Relaxed structures from a DFT study of F on O's site in amorphous In-Ga oxide (In:Ga = 3:1)

They can include metastable forms and reference structures, such as a clean host or a free molecule. Learned potentials proposed many of the starting structures, and made any amorphous part.

A periodic cell (FGa18In54O107, charge +1), relaxed in r2SCAN:
180
Lattice="13.2113 0 0 0 13.2113 0 0 0 13.2113" pbc="T T T"
In 5.111 2.678 0.081
In 6.276 7.596 0.181
O 12.388 11.55 0.219
O 1.8 12.085 0.197
O 11.607 1.135 0.419
O 0.971 1.506 0.567
O 3.081 3.613 0.594
O 9.557 3.615 0.646
O 12.177 8.806 0.581
In 8.546 9.966 0.625
In 5.505 11.018 0.648
In 7.777 0.452 0.732
O 7.664 6.063 0.911
O 12.237 5.49 1.145
O 1.62 6.967 1.128
In 2.674 0.417 1.233
In 0.714 10.539 1.231
In 10.856 12.409 1.34
O 5.881 4.061 1.389
In 3.303 8.29 1.352
O 7.293 11.691 1.516
Ga 12.846 1.733 1.842
O 7.567 8.472 1.828
O 5.041 7.076 1.877
O 6.599 1.584 2.042
O 10.196 7.141 1.95
O 4.793 9.711 1.982
F 4.441 12.445 2.107
O 9.257 0.191 2.232
Ga 0.348 6.225 2.216
Ga 2.659 3.454 2.33
In 10.721 4.603 2.282
O 9.808 10.586 2.257
Ga 5.111 5.357 2.461
Ga 8.463 6.731 2.464
In 11.207 8.986 2.582
O 2.222 9.894 2.596
O 3.645 1.769 2.709
O 12.203 0.188 2.819
O 11.663 2.797 2.807
O 1.116 2.606 3.044
In 7.309 3.378 2.974
O 3.445 4.909 3.086
O 8.842 4.863 3.126
O 12.784 10.386 3.057
O 12.815 7.648 3.177
O 1.81 12.778 3.178
In 6.175 8.922 3.344
Ga 8.512 11.823 3.298
In 5.452 0.671 3.531
O 0.828 5.261 3.722
O 6.209 4.945 3.893
In 3.245 11.283 3.871
In 10.603 1.112 4.035
In 1.071 8.914 4.114
O 8.191 7.301 4.214
O 2.894 7.839 4.234
In 13.186 12.08 4.163
In 2.33 1.292 4.343
O 8.826 2.351 4.255
O 7.089 12.73 4.338
O 11.302 5.052 4.401
O 7.854 10.115 4.439
O 9.872 12.325 4.476
In 13.003 3.6 4.586
O 10.721 8.696 4.646
O 4.915 10.399 4.72
O 6.011 2.234 4.845
In 2.557 5.822 4.81
O 5.677 7.683 4.891
In 11.884 6.968 5.023
O 3.915 13.202 4.984
Ga 8.96 8.719 5.099
O 1.453 10.833 5.223
In 9.732 3.956 5.412
In 6.898 6.147 5.486
O 11.426 2.504 5.56
O 3.084 3.812 5.556
O 0.499 7.682 5.735
O 12.166 12.95 5.695
In 7.718 1.217 5.754
O 1.097 1.98 5.795
Ga 4.847 3.27 5.827
In 4.179 8.624 5.833
In 6.673 11.144 5.927
O 8.729 5.534 6.479
In 10.298 12.037 6.457
O 0.538 4.483 6.56
O 5.842 4.578 6.599
O 3.24 6.664 6.722
O 9.419 0.625 6.816
O 8.916 8.395 6.942
O 6.339 13.086 6.941
O 8.5 2.907 6.987
O 11.344 6.355 6.971
In 12.72 1.226 7.051
Ga 1.965 3.28 7.113
In 4.285 0.136 7.18
O 4.171 2.165 7.231
O 5.696 9.756 7.273
In 1.386 10.954 7.331
O 3 9.325 7.382
O 8.334 11.24 7.435
In 1.558 7.834 7.484
Ga 12.669 5.349 7.748
O 6.389 6.824 7.657
Ga 9.705 6.849 7.697
O 11.273 10.895 7.796
O 3.224 11.788 7.817
In 4.603 5.686 7.994
In 7.65 4.475 8.104
O 0.471 12.7 8.193
Ga 9.602 1.847 8.278
O 0.357 9.403 8.311
O 1.038 2.148 8.409
Ga 6.534 8.472 8.354
O 2.969 4.243 8.503
O 11.425 1.822 8.552
In 9.6 9.838 8.551
O 0.568 6.505 8.746
Ga 4.168 10.32 8.685
In 7.244 12.626 8.822
O 11.885 4.516 9.127
O 5.889 4.283 9.2
O 8.888 5.947 9.162
O 10.502 7.95 9.213
In 4.399 2.697 9.324
O 5.365 11.646 9.445
Ga 1.568 0.444 9.511
O 8.817 0.648 9.51
O 3.391 0.814 9.628
O 8.818 3.238 9.558
O 7.856 9.021 9.574
In 12.432 11.407 9.592
O 6.045 1.286 9.711
In 12.557 8.086 9.749
O 5.242 8.827 9.699
In 12.784 2.8 10.005
O 4.106 6.321 10.017
In 2.058 5.506 10.079
O 3.041 9.763 10.141
In 10.22 4.607 10.317
O 10.367 10.696 10.322
O 1.183 12.128 10.634
In 8.754 7.471 10.781
Ga 3.736 8.086 10.818
In 6.396 10.279 10.794
O 7.609 11.953 10.83
In 7.642 2.013 10.898
O 11.717 12.959 10.88
O 0.867 1.448 11.002
O 1.947 7.38 10.961
O 12.887 9.745 10.989
In 4.867 0.093 11.091
O 1.056 4.077 11.061
In 5.647 5.163 11.073
In 9.649 12.58 11.053
O 11.22 3.133 11.421
O 4.276 3.512 11.351
O 6.861 6.775 11.516
O 12.311 6.965 11.56
In 2.448 10.904 11.723
O 7.124 3.823 12
O 9.589 5.763 11.963
O 4.563 11.477 12.108
In 2.165 2.729 12.173
In 11.232 10.064 12.212
O 9.055 1.163 12.34
In 0.036 13.207 12.317
O 9.627 8.564 12.449
O 6.33 1.054 12.474
In 0.724 7.783 12.583
O 4.332 8.034 12.587
O 3.646 1.139 12.692
O 6.761 9.643 12.728
Ga 10.454 2.314 12.835
O 9.714 11.516 12.936
Ga 8.32 4.777 13.03
O 1.92 9.408 13.124
In 10.991 6.941 13.195

A periodic cell (FGa18In54O107, charge +1), relaxed in HSE06:
180
Lattice="13.2113 0 0 0 13.2113 0 0 0 13.2113" pbc="T T T"
In 5.073 2.715 0.037
In 6.272 7.604 0.174
O 12.398 11.552 0.233
O 1.818 12.067 0.231
O 11.601 1.13 0.418
O 0.965 1.48 0.577
O 3.04 3.616 0.591
O 9.578 3.629 0.613
O 12.171 8.821 0.576
In 8.548 9.965 0.626
In 5.518 11.008 0.648
In 7.759 0.473 0.75
O 7.659 6.07 0.891
O 1.619 6.976 1.136
In 2.679 0.409 1.233
O 12.227 5.519 1.159
In 0.72 10.533 1.239
In 3.31 8.293 1.321
In 10.854 12.404 1.327
O 5.868 4.029 1.381
O 7.295 11.706 1.491
Ga 12.84 1.714 1.843
O 5.008 7.039 1.823
O 7.546 8.481 1.819
O 10.18 7.187 1.919
O 4.812 9.686 1.961
O 6.647 1.58 2.111
F 4.449 12.439 2.126
O 9.267 0.188 2.226
Ga 0.35 6.233 2.227
Ga 2.655 3.437 2.332
In 10.729 4.593 2.265
O 9.803 10.594 2.264
Ga 5.109 5.339 2.44
Ga 8.465 6.736 2.443
In 11.214 8.992 2.575
O 2.229 9.875 2.604
O 3.625 1.751 2.711
O 12.189 0.185 2.831
O 11.659 2.796 2.783
In 7.324 3.396 2.96
O 1.107 2.604 3.052
O 3.464 4.868 3.107
O 8.856 4.871 3.067
O 12.793 10.383 3.059
O 12.817 7.65 3.185
O 1.797 12.766 3.197
In 6.181 8.941 3.349
Ga 8.53 11.836 3.307
In 5.455 0.676 3.546
O 0.838 5.261 3.73
O 6.237 4.956 3.857
In 3.226 11.273 3.883
In 10.576 1.139 3.979
In 1.073 8.906 4.122
O 8.179 7.3 4.196
In 13.174 12.069 4.169
In 2.309 1.277 4.334
O 8.822 2.377 4.264
O 2.876 7.827 4.283
O 7.097 12.727 4.347
O 11.301 5.042 4.4
O 7.856 10.113 4.445
O 9.878 12.366 4.492
In 13.002 3.602 4.588
O 10.711 8.67 4.621
O 4.905 10.402 4.716
In 2.58 5.804 4.808
O 5.997 2.21 4.888
O 5.673 7.69 4.874
In 11.877 6.964 5.022
O 3.906 13.206 4.971
Ga 8.958 8.704 5.087
O 1.455 10.825 5.232
In 9.752 3.945 5.432
O 11.43 2.476 5.521
In 6.888 6.147 5.466
O 3.088 3.811 5.596
O 0.461 7.71 5.743
In 7.723 1.219 5.752
O 1.105 1.974 5.797
In 4.186 8.627 5.834
O 12.216 12.892 5.752
Ga 4.84 3.247 5.869
In 6.692 11.137 5.936
O 8.716 5.525 6.46
In 10.307 12.061 6.466
O 0.514 4.465 6.576
O 5.835 4.586 6.581
O 3.231 6.654 6.728
O 9.381 0.612 6.846
O 8.936 8.392 6.928
O 6.343 13.07 6.945
O 8.523 2.91 6.986
O 11.333 6.329 6.961
In 4.297 0.115 7.124
In 12.74 1.21 7.053
Ga 1.949 3.284 7.125
O 4.188 2.133 7.263
O 5.704 9.758 7.262
In 1.396 10.955 7.339
O 3.014 9.324 7.385
O 8.331 11.238 7.445
In 1.559 7.839 7.46
O 6.369 6.833 7.637
Ga 9.705 6.85 7.691
Ga 12.668 5.36 7.763
O 11.251 10.911 7.81
O 3.229 11.804 7.824
In 4.602 5.681 7.983
In 7.656 4.471 8.087
O 0.483 12.681 8.237
Ga 9.6 1.838 8.29
Ga 6.521 8.472 8.348
O 0.375 9.397 8.293
O 1.033 2.137 8.412
O 11.429 1.828 8.525
O 2.976 4.233 8.511
In 9.594 9.839 8.549
O 0.576 6.521 8.742
Ga 4.168 10.329 8.697
In 7.241 12.627 8.828
O 11.889 4.527 9.144
O 8.891 5.942 9.148
O 5.895 4.278 9.172
O 10.507 7.953 9.199
In 4.4 2.688 9.339
Ga 1.569 0.442 9.549
O 8.807 0.65 9.529
O 5.372 11.637 9.459
O 8.814 3.233 9.55
O 7.854 9.004 9.562
In 12.404 11.426 9.59
O 3.375 0.844 9.71
O 6.043 1.285 9.745
In 12.556 8.106 9.733
O 5.244 8.839 9.695
In 12.78 2.806 9.994
O 4.12 6.323 10.002
In 2.075 5.506 10.074
O 3.054 9.773 10.163
In 10.21 4.595 10.307
O 10.334 10.697 10.321
O 1.192 12.143 10.69
In 8.758 7.471 10.772
Ga 3.743 8.088 10.814
In 6.414 10.274 10.784
O 7.604 11.95 10.826
In 7.642 2.016 10.909
O 12.851 9.776 10.943
O 11.697 12.936 10.898
O 0.824 1.454 11.014
O 1.082 4.065 11.037
In 5.679 5.17 11.034
O 1.973 7.355 10.982
In 4.867 0.106 11.114
In 9.632 12.567 11.061
O 4.303 3.545 11.349
O 11.205 3.115 11.397
O 6.867 6.782 11.513
O 12.325 7.014 11.564
In 2.466 10.913 11.742
O 9.611 5.778 11.941
O 7.159 3.849 11.964
O 4.558 11.513 12.14
In 2.129 2.715 12.186
In 11.232 10.067 12.201
In 0.029 13.189 12.318
O 9.04 1.154 12.354
O 9.628 8.571 12.433
O 6.317 1.093 12.503
In 0.743 7.767 12.587
O 4.344 8.072 12.577
O 3.629 1.165 12.703
O 6.77 9.651 12.717
Ga 10.452 2.303 12.821
O 9.729 11.495 12.938
Ga 8.339 4.797 13.012
O 1.903 9.408 13.119
In 10.995 6.969 13.185

A periodic cell (FGa18In54O107, charge -1), relaxed in r2SCAN:
180
Lattice="13.2113 0 0 0 13.2113 0 0 0 13.2113" pbc="T T T"
In 4.988 2.739 0.057
In 6.267 7.637 0.211
O 12.362 11.53 0.244
O 1.789 12.098 0.2
O 11.538 1.106 0.442
In 7.535 0.304 0.622
O 0.907 1.487 0.593
O 9.568 3.625 0.648
O 2.967 3.651 0.641
O 12.226 8.747 0.553
In 5.699 11.242 0.667
In 8.583 9.852 0.754
O 7.655 5.986 0.953
O 12.303 5.445 1.094
O 1.659 6.986 1.104
In 0.735 10.545 1.232
In 2.645 0.421 1.266
In 3.345 8.352 1.26
O 5.856 4.013 1.38
In 10.773 12.366 1.356
O 4.929 6.983 1.703
O 4.882 9.699 1.746
Ga 12.777 1.696 1.864
O 7.605 8.305 1.899
O 10.235 7.002 1.952
O 9.059 0.023 2.138
O 6.574 1.542 2.06
Ga 0.404 6.19 2.165
O 9.991 10.466 2.221
O 7.27 10.993 2.19
In 10.758 4.622 2.257
F 4.346 12.42 2.254
Ga 2.604 3.478 2.4
Ga 5.133 5.357 2.426
Ga 8.465 6.662 2.512
In 11.283 8.89 2.576
O 2.281 9.911 2.589
O 3.6 1.77 2.724
O 12.129 0.156 2.835
O 11.639 2.791 2.831
In 7.309 3.338 2.941
O 1.078 2.548 3.08
O 12.855 10.316 3.068
O 3.54 4.832 3.178
O 8.9 4.763 3.191
O 12.875 7.579 3.177
O 1.744 12.78 3.22
In 6.292 9.276 3.267
Ga 8.459 11.825 3.376
In 5.424 0.677 3.563
O 0.925 5.154 3.606
O 6.33 5.046 3.8
In 3.204 11.322 3.93
In 10.621 1.093 4.145
In 1.135 8.88 4.088
O 8.826 2.284 4.249
O 2.965 7.828 4.206
In 13.136 12.035 4.167
O 8.45 7.191 4.306
In 2.306 1.282 4.377
O 11.357 5.06 4.4
O 7.07 12.766 4.436
O 9.893 12.294 4.457
In 13.001 3.591 4.587
O 7.973 10.121 4.644
O 10.828 8.715 4.687
O 4.931 10.468 4.693
O 5.987 2.283 4.831
In 2.551 5.829 4.797
O 5.857 7.851 4.755
O 3.886 0.019 5.048
In 11.917 6.961 5.049
Ga 9.052 8.697 5.151
O 1.415 10.801 5.244
In 9.691 3.984 5.323
In 6.925 6.223 5.446
O 11.417 2.533 5.59
O 3.046 3.804 5.581
O 0.629 7.51 5.668
O 12.131 12.963 5.688
In 7.685 1.232 5.768
O 1.079 1.966 5.836
Ga 4.816 3.281 5.838
In 4.279 8.614 5.759
In 6.687 11.168 5.984
O 5.834 4.621 6.54
O 8.742 5.52 6.507
In 10.262 12.006 6.464
O 0.522 4.469 6.556
O 3.313 6.655 6.671
O 9.449 0.635 6.771
O 8.464 2.892 6.958
O 11.372 6.39 7.006
O 8.968 8.39 6.994
O 6.322 13.11 6.976
In 12.703 1.219 7.066
Ga 1.947 3.272 7.129
In 4.274 0.152 7.274
O 4.167 2.188 7.255
O 3.042 9.306 7.303
O 5.705 9.761 7.259
In 1.361 10.917 7.356
In 1.628 7.785 7.451
O 8.348 11.265 7.49
O 6.378 6.877 7.606
Ga 9.718 6.837 7.734
Ga 12.673 5.337 7.759
O 11.279 10.891 7.811
O 3.183 11.781 7.809
In 4.622 5.691 7.977
In 7.646 4.474 8.073
O 0.364 9.298 8.222
O 0.44 12.689 8.21
Ga 9.587 1.836 8.255
O 1.015 2.148 8.439
Ga 6.54 8.499 8.369
O 2.954 4.25 8.506
O 11.408 1.801 8.564
In 9.598 9.832 8.585
Ga 4.159 10.314 8.646
O 0.608 6.471 8.728
In 7.222 12.634 8.845
O 11.86 4.51 9.127
O 5.886 4.312 9.182
O 8.861 5.954 9.181
In 4.379 2.727 9.35
O 10.507 7.945 9.258
O 5.344 11.648 9.394
Ga 1.539 0.447 9.534
O 8.807 0.65 9.502
O 8.821 3.237 9.504
O 3.368 0.818 9.614
O 6.016 1.306 9.642
O 7.842 9.041 9.6
In 12.361 11.467 9.621
In 12.587 8.074 9.726
O 5.227 8.856 9.683
In 12.739 2.791 10.02
O 4.101 6.346 9.971
In 2.069 5.487 10.095
O 2.984 9.765 10.072
In 10.189 4.601 10.318
O 10.307 10.732 10.342
O 1.153 12.134 10.655
In 8.753 7.493 10.807
Ga 3.711 8.108 10.766
In 7.609 2.061 10.856
O 1.932 7.378 10.934
O 12.823 9.774 10.93
In 6.323 10.303 10.862
O 7.515 12.013 10.865
O 11.655 12.981 10.932
O 0.815 1.443 11.024
In 4.861 0.11 11.087
O 1.011 4.081 11.066
In 5.657 5.223 11.064
In 9.571 12.587 11.111
O 4.22 3.613 11.348
O 11.166 3.106 11.426
O 6.866 6.826 11.538
O 12.342 6.947 11.527
In 2.483 10.925 11.702
O 7.179 3.915 11.897
O 9.607 5.769 11.96
O 4.562 11.462 12.041
In 2.056 2.736 12.233
In 11.207 10.056 12.227
O 8.962 1.166 12.34
O 6.221 1.269 12.348
In 0 13.187 12.349
O 4.341 8.073 12.493
O 9.666 8.525 12.481
In 0.734 7.774 12.578
O 3.56 1.172 12.699
Ga 10.383 2.275 12.842
O 6.845 9.65 12.761
Ga 8.334 4.78 13.024
O 9.647 11.457 12.953
O 1.901 9.432 13.081
In 11.028 6.903 13.171

A periodic cell (FGa18In54O107, charge -1), relaxed in HSE06:
180
Lattice="13.2113 0 0 0 13.2113 0 0 0 13.2113" pbc="T T T"
In 4.932 2.79 0.009
In 6.277 7.638 0.202
O 1.792 12.09 0.224
O 12.367 11.527 0.261
O 11.518 1.093 0.437
O 12.246 8.744 0.547
In 7.471 0.307 0.616
O 0.885 1.469 0.615
O 9.597 3.639 0.622
O 2.913 3.665 0.628
In 5.752 11.265 0.675
In 8.591 9.846 0.763
O 7.655 5.959 0.947
O 12.325 5.467 1.113
O 1.677 7.01 1.127
In 3.372 8.379 1.237
In 0.74 10.536 1.236
In 2.635 0.417 1.268
In 10.755 12.349 1.348
O 5.824 3.995 1.364
O 4.925 6.977 1.676
O 4.905 9.721 1.744
Ga 12.741 1.679 1.857
O 10.24 6.992 1.925
O 7.6 8.286 1.875
O 9.044 0.002 2.112
O 6.617 1.556 2.112
In 10.773 4.625 2.242
Ga 0.424 6.206 2.187
O 10.039 10.434 2.177
O 7.309 10.93 2.239
F 4.328 12.436 2.28
Ga 2.611 3.466 2.393
Ga 5.131 5.353 2.404
Ga 8.473 6.656 2.491
In 11.305 8.876 2.565
O 2.286 9.904 2.599
O 3.582 1.766 2.718
O 12.104 0.155 2.846
O 11.646 2.802 2.818
In 7.324 3.358 2.912
O 1.082 2.578 3.1
O 12.872 10.319 3.076
O 3.541 4.825 3.169
O 8.918 4.752 3.17
O 12.886 7.589 3.187
O 1.731 12.783 3.233
In 6.306 9.268 3.268
Ga 8.426 11.874 3.377
In 5.42 0.701 3.56
O 0.923 5.196 3.658
O 6.337 5.039 3.77
In 3.199 11.322 3.924
In 1.134 8.892 4.102
In 10.621 1.095 4.152
In 13.132 12.036 4.168
O 8.834 2.286 4.252
O 8.414 7.189 4.282
O 2.938 7.826 4.266
In 2.284 1.284 4.364
O 11.356 5.062 4.397
O 7.048 12.772 4.444
O 9.866 12.31 4.463
In 13 3.606 4.59
O 5.829 7.845 4.741
O 10.807 8.673 4.653
O 7.961 10.1 4.684
O 4.912 10.47 4.707
In 2.594 5.814 4.798
O 5.969 2.258 4.873
O 3.873 0.035 5.025
In 11.919 6.957 5.051
Ga 9.045 8.675 5.143
In 9.694 3.981 5.308
O 1.422 10.823 5.254
In 6.906 6.22 5.424
O 11.427 2.528 5.565
O 3.052 3.802 5.604
O 0.563 7.612 5.703
O 12.132 12.951 5.693
In 7.686 1.235 5.758
In 4.279 8.63 5.766
O 1.094 1.95 5.852
Ga 4.81 3.264 5.873
In 6.695 11.153 5.997
O 5.818 4.633 6.521
O 8.727 5.511 6.482
In 10.242 12.011 6.464
O 0.507 4.451 6.582
O 3.286 6.648 6.689
O 9.427 0.627 6.773
O 8.472 2.889 6.942
O 11.366 6.356 6.998
O 9 8.379 6.985
O 6.324 13.091 6.975
In 12.717 1.202 7.067
Ga 1.937 3.269 7.142
In 4.282 0.136 7.189
O 4.167 2.16 7.279
O 3.048 9.314 7.313
O 5.703 9.759 7.265
In 1.62 7.804 7.444
In 1.381 10.925 7.364
O 8.343 11.264 7.501
O 6.357 6.889 7.588
Ga 9.724 6.829 7.729
Ga 12.678 5.346 7.782
O 11.252 10.899 7.804
O 3.191 11.808 7.824
In 7.655 4.465 8.047
In 4.62 5.692 7.967
O 0.388 9.322 8.246
O 0.442 12.671 8.238
Ga 9.582 1.825 8.252
Ga 6.527 8.496 8.378
O 11.408 1.808 8.534
O 1.009 2.13 8.45
O 2.964 4.239 8.512
In 9.59 9.825 8.581
O 0.618 6.491 8.734
Ga 4.162 10.324 8.662
In 7.209 12.633 8.85
O 5.897 4.306 9.145
O 11.867 4.521 9.152
O 8.868 5.943 9.165
O 10.519 7.939 9.252
In 4.383 2.718 9.361
O 5.353 11.636 9.404
O 8.798 0.644 9.502
O 8.816 3.225 9.48
Ga 1.535 0.449 9.568
O 7.849 9.015 9.589
In 12.337 11.462 9.609
O 3.347 0.86 9.711
O 6.014 1.298 9.656
In 12.586 8.089 9.729
O 5.239 8.866 9.7
In 12.727 2.79 10.009
O 4.125 6.347 9.956
In 2.096 5.478 10.099
O 2.999 9.764 10.092
In 10.172 4.579 10.304
O 10.291 10.723 10.33
O 1.165 12.142 10.691
In 8.771 7.494 10.799
Ga 3.728 8.104 10.77
O 7.52 11.998 10.845
In 7.607 2.058 10.854
O 12.796 9.794 10.909
In 6.317 10.313 10.876
O 11.639 12.943 10.938
O 0.757 1.438 11.042
O 1.038 4.059 11.039
In 5.709 5.226 11.017
O 1.975 7.341 10.972
In 4.854 0.132 11.113
In 9.555 12.566 11.111
O 4.264 3.663 11.33
O 11.14 3.079 11.402
O 6.89 6.821 11.543
O 12.379 6.977 11.535
In 2.503 10.935 11.713
O 7.247 3.941 11.841
O 9.643 5.779 11.936
O 4.557 11.489 12.046
In 11.208 10.057 12.225
O 8.935 1.153 12.339
O 6.188 1.338 12.342
In 1.985 2.712 12.262
In 13.196 13.155 12.347
O 4.366 8.104 12.492
O 9.685 8.518 12.47
In 0.767 7.761 12.593
O 3.526 1.206 12.72
Ga 10.365 2.256 12.828
O 6.861 9.651 12.759
O 9.663 11.431 12.939
Ga 8.368 4.796 12.998
O 1.903 9.439 13.079
In 11.053 6.915 13.159
